Relaxed surfaces of Y2ZrN3 (P-3m1)

Miller indices refer to the conventional cell with roughly a = 3.4 Å, c = 8.3 Å. A slab's termination, or an adsorbate's site, needn't be the most stable one. Unless it was free, the lattice is the bulk crystal's, which may come from another functional.

A (0001) slab (12 N, 8 Y and 4 Zr atoms), relaxed in r2SCAN with the first 12 atoms held:
24
Lattice="3.3661 0 0 0 5.8302 0 0 0 31.9434" pbc="T T F"
N 0 1.943 11.962
N 1.683 4.859 11.962
Zr 0 0 13.221
Zr 1.683 2.915 13.221
N 1.683 0.972 14.479
N 0 3.887 14.479
Y 0 1.943 15.972
Y 1.683 4.859 15.972
N 0 0 17.382
N 1.683 2.915 17.382
Y 1.683 0.972 18.791
Y 0 3.887 18.791
Y 1.683 4.611 7.85
N 0 5.622 8.958
N 1.683 3.037 9.269
Y 1.683 1.03 10.249
Y 0 3.866 10.529
N 0 1.913 20.255
N 1.683 4.865 20.305
Zr 1.683 2.961 21.481
Zr 0 5.791 21.663
N 0 3.783 22.632
N 1.683 1.111 22.839
Y 0 2.13 24.083
